Relaxed structures: Mo(110) on La2O3(0001) (A-type sesquioxide structure)

The metal film is strained to fit the substrate, and the learned potential PET-MAD placed it. DFT then relaxed the substrate's upper half and the film's two nearest planes, with the rest of the film rigid.

The substrate's slab alone (32 La and 48 O atoms), relaxed in r2SCAN+rVV10:
80
Lattice="-9.8216 -3.4023 0 1.9643 -10.207 0 0 0 30.1578" pbc="T T F"
O -7.852 -11.337 5.5
O -3.923 -11.337 5.5
O -5.887 -7.935 5.5
O -1.959 -7.935 5.5
O -7.852 -4.532 5.5
O -3.923 -4.532 5.5
O 0.005 -4.532 5.5
O -1.959 -1.13 5.5
La -5.876 -12.463 6.103
La -7.84 -9.06 6.103
La -3.911 -9.06 6.103
La 0.017 -9.06 6.103
La -5.875 -5.658 6.103
La -1.947 -5.658 6.103
La -3.911 -2.256 6.103
La 0.017 -2.256 6.103
O -5.912 -10.221 7.606
O -1.983 -10.222 7.606
O -7.876 -6.819 7.606
O -3.948 -6.819 7.606
O -0.019 -6.819 7.606
O -5.912 -3.417 7.606
O -1.983 -3.417 7.606
O -0.019 -0.014 7.606
La -7.853 -11.338 9.084
La -3.925 -11.338 9.084
La -5.889 -7.936 9.084
La -1.96 -7.936 9.084
La -7.853 -4.533 9.084
La -3.925 -4.534 9.084
La 0.004 -4.534 9.084
La -1.96 -1.131 9.084
O -5.893 -12.475 9.743
O -7.857 -9.073 9.743
O -3.929 -9.073 9.743
O 0 -9.073 9.743
O -5.893 -5.67 9.743
O -1.964 -5.67 9.743
O -3.929 -2.268 9.743
O 0 -2.268 9.743
O -7.857 -11.341 11.527
O -3.929 -11.341 11.527
O -5.893 -7.939 11.527
O -1.964 -7.939 11.527
O -7.857 -4.536 11.527
O -3.929 -4.536 11.527
O 0 -4.536 11.527
O -1.964 -1.134 11.527
La -5.892 -12.477 12.184
La -7.856 -9.075 12.184
La -3.928 -9.075 12.184
La 0.001 -9.075 12.184
La -5.892 -5.673 12.184
La -1.963 -5.673 12.184
La -3.928 -2.27 12.184
La 0.001 -2.27 12.184
O -5.898 -10.2 13.666
O -1.969 -10.2 13.666
O 1.959 -10.2 13.666
O -7.862 -6.797 13.666
O -3.934 -6.797 13.666
O -0.005 -6.797 13.666
O -5.898 -3.395 13.666
O -1.969 -3.395 13.666
La -7.859 -11.353 15.169
La -3.93 -11.353 15.169
La -5.895 -7.951 15.169
La -1.966 -7.951 15.169
La -7.859 -4.549 15.169
La -3.93 -4.549 15.169
La -0.002 -4.549 15.169
La -1.966 -1.146 15.169
O -5.896 -12.481 15.774
O -7.86 -9.079 15.774
O -3.932 -9.079 15.774
O -0.003 -9.079 15.774
O -5.896 -5.677 15.774
O -1.968 -5.677 15.774
O -3.932 -2.274 15.774
O -0.003 -2.274 15.774

The strained film alone (60 Mo atoms), relaxed in r2SCAN+rVV10:
60
Lattice="-9.8216 -3.4023 0 1.9643 -10.207 0 0 0 30.1578" pbc="T T F"
Mo -5.606 -12.109 18.19
Mo -6.785 -9.614 18.19
Mo -4.035 -9.387 18.19
Mo -1.285 -9.16 18.19
Mo 1.465 -8.933 18.19
Mo -7.963 -7.119 18.19
Mo -5.213 -6.892 18.19
Mo -2.463 -6.665 18.19
Mo 0.287 -6.438 18.19
Mo -9.142 -4.624 18.19
Mo -6.392 -4.397 18.19
Mo -3.642 -4.17 18.19
Mo -0.892 -3.943 18.19
Mo -4.821 -1.675 18.19
Mo -2.071 -1.448 18.19
Mo -7.571 -10.972 20.287
Mo -4.821 -10.745 20.287
Mo -2.071 -10.519 20.287
Mo 0.679 -10.292 20.287
Mo -8.75 -8.477 20.287
Mo -6 -8.25 20.287
Mo -3.25 -8.024 20.287
Mo -0.5 -7.797 20.287
Mo -7.178 -5.755 20.287
Mo -4.428 -5.529 20.287
Mo -1.678 -5.302 20.287
Mo -8.357 -3.26 20.287
Mo -5.607 -3.034 20.287
Mo -2.857 -2.807 20.287
Mo -0.107 -2.58 20.287
Mo -5.605 -12.106 22.497
Mo -6.784 -9.611 22.497
Mo -4.034 -9.384 22.497
Mo -1.284 -9.157 22.497
Mo 1.466 -8.93 22.497
Mo -7.962 -7.116 22.497
Mo -5.212 -6.889 22.497
Mo -2.462 -6.662 22.497
Mo 0.288 -6.435 22.497
Mo -9.141 -4.621 22.497
Mo -6.391 -4.394 22.497
Mo -3.641 -4.167 22.497
Mo -0.891 -3.94 22.497
Mo -4.819 -1.672 22.497
Mo -2.069 -1.445 22.497
Mo -7.569 -10.972 24.719
Mo -4.819 -10.745 24.719
Mo -2.069 -10.518 24.719
Mo 0.681 -10.291 24.719
Mo -8.748 -8.477 24.719
Mo -5.998 -8.25 24.719
Mo -3.248 -8.023 24.719
Mo -0.498 -7.796 24.719
Mo -7.177 -5.755 24.719
Mo -4.426 -5.528 24.719
Mo -1.676 -5.301 24.719
Mo -8.355 -3.26 24.719
Mo -5.605 -3.033 24.719
Mo -2.855 -2.806 24.719
Mo -0.105 -2.579 24.719
